Relaxed structures from a DFT study of these cases:
- an inhibitor layer of aniline (bound by aniline → aniline*) on amorphous HfO2 with 6.7 F per nm²
- a full inhibitor layer of aniline (bound by aniline → aniline*) on amorphous HfO2 with 6.7 F per nm²

They can include metastable forms and reference structures, such as a clean host or a free molecule. Learned potentials proposed many of the starting structures, and made any amorphous part.

A slab (C18F8H27Hf28N3O55), relaxed in r2SCAN+rVV10 with the first 49 atoms held:
139
Lattice="11.0452 0 0 -0.3012 10.8186 0 0 0 32.5" pbc="T T F"
H 3.936 6.808 6
O 4.147 7.473 6.655
H 0.503 1.544 7.021
H 2.618 3.776 7.005
O 1.034 0.885 7.479
O 1.971 3.436 7.627
H 6.892 8.544 7.691
O 1.544 9.102 7.869
O 9.528 8.735 8.066
Hf 3.057 7.979 8.209
H 4.377 10.627 8.22
O 2.018 6.307 8.3
O 4.565 9.685 8.312
O 6.901 8.257 8.61
Hf -0.088 9.996 8.559
O 10.165 4.413 8.75
Hf 2.333 1.742 8.914
O 4.261 1.958 8.916
Hf 1.026 4.792 8.981
H 6.879 6.044 8.958
O 9.872 0.572 9.287
O 6.962 5.309 9.578
O 7.571 2.533 9.751
Hf 8.725 8.243 9.782
O 1.72 0.124 9.932
Hf 5.617 9.168 10.042
O 1.548 3.061 10.13
Hf 8.717 4.309 10.109
O 3.958 7.954 10.117
Hf 5.618 2.347 10.356
O 9.403 6.454 10.389
O 10.53 9.066 10.431
O 5.564 0.263 10.567
Hf 8.797 1.012 10.78
O 7.66 9.826 10.836
O 0.983 5.385 10.872
O 5.046 4.194 10.951
O 6.887 7.56 10.973
O 9.74 2.813 11.216
Hf 6.206 5.764 11.69
O 1.466 8.172 11.661
Hf 0.733 10.249 11.7
Hf -0.152 6.857 11.828
Hf 0.517 3.438 11.92
O 7.726 4.499 11.956
O 4.279 2.079 12.061
O 6.846 1.814 12.203
Hf 3.387 7.977 12.179
O 5.192 9.052 12.168
O 9.958 0.181 12.255
O 0.986 1.499 12.355
O 4.181 6.148 12.364
O 10.298 5.043 12.617
O 2.778 10.188 12.569
Hf 5.156 0.31 12.652
Hf 4.041 3.953 12.821
O 9.401 8.119 12.807
Hf 7.375 8.729 12.754
O 2.055 4.106 13.192
O 6.857 6.849 13.385
Hf 7.393 3.185 13.603
O 5.787 4.393 13.64
O 6.674 10.462 13.561
O 0.422 9.891 13.722
O 0.401 6.859 13.929
Hf 10.735 1.058 13.987
O -0.048 3.139 14.238
O 2.981 8.116 14.244
O 8.804 1.77 14.301
O 4.391 0.206 14.54
O 3.809 2.783 14.584
Hf 10.3 5.118 14.6
O 8.307 4.738 14.739
Hf 10.128 8.595 14.745
Hf 2.225 10.115 14.738
O 7.88 8.659 14.923
O 1.526 1.183 15.037
O 6.473 1.954 15.125
Hf 1.915 3.281 15.116
Hf 7.826 0.266 15.245
Hf 7.483 6.6 15.232
O 9.547 10.497 15.331
O 3.374 5.294 15.41
Hf 1.909 6.855 15.385
O 9.486 6.807 15.619
F 5.483 7.153 15.742
O 0.887 5.025 15.804
O 0.933 8.606 15.874
Hf 4.676 1.613 15.967
F 5.889 10.732 16.55
F 2.994 10.734 16.648
F 5.215 3.626 16.748
F 2.816 2.669 16.881
F 6.767 5.538 16.896
Hf 4.611 5.579 16.881
H 7.858 3.451 17.219
F 3.01 7.05 17.175
H 7.169 8.79 17.297
N 8.491 0.904 17.484
C 8.857 3.3 17.614
C 9.358 2.01 17.761
H 8.892 0.058 17.881
H 9.234 5.387 17.905
H 4.96 8.222 17.88
H 7.607 1.042 17.973
C 9.631 4.383 18.004
H 9.574 8.801 17.976
C 10.654 1.806 18.218
C 7.506 8.239 18.169
H 0.008 0.798 18.286
N 4.571 1.595 18.415
N 5.239 7.415 18.432
H 3.851 0.883 18.506
H 4.145 2.512 18.537
C 10.909 4.186 18.519
C 0.378 2.899 18.605
F 3.968 4.951 18.619
C 8.838 8.262 18.567
H 0.474 5.032 18.81
C 6.571 7.509 18.902
H 1.387 2.744 18.963
H 4.563 7.258 19.17
C 5.655 1.393 19.307
H 6.158 3.479 19.383
H 5.09 10.087 19.395
C 5.991 0.108 19.728
C 6.423 2.483 19.72
C 9.241 7.577 19.707
C 6.973 6.81 20.037
H 10.28 7.591 20.011
C 8.303 6.855 20.437
C 7.524 2.276 20.541
H 6.247 6.229 20.596
C 6.792 10.73 20.55
H 8.132 3.124 20.833
H 7.054 9.725 20.86
C 7.867 0.995 20.956
H 8.61 6.31 21.322
H 8.735 0.839 21.584
